Relaxed crystal structures

Fe2B5C7 (Amm2), relaxed in PBEsol:
{"group": "Amm2", "cell": {"a": 5.982, "b": 8.014, "c": 4.587}, "sites": [["Fe", "4c", 0.2468, 0, 0], ["B", "2a", 0, 0, 0.3408], ["B", "4d", 0, 0.1713, 0.8259], ["C", "2a", 0, 0, 0.6776], ["C", "4d", 0, 0.1606, 0.1588], ["C", "2b", 0.5, 0, 0.3351], ["C", "4e", 0.5, 0.1565, 0.8265], ["B", "4e", 0.5, 0.1683, 0.1683], ["C", "2b", 0.5, 0, 0.663]]}
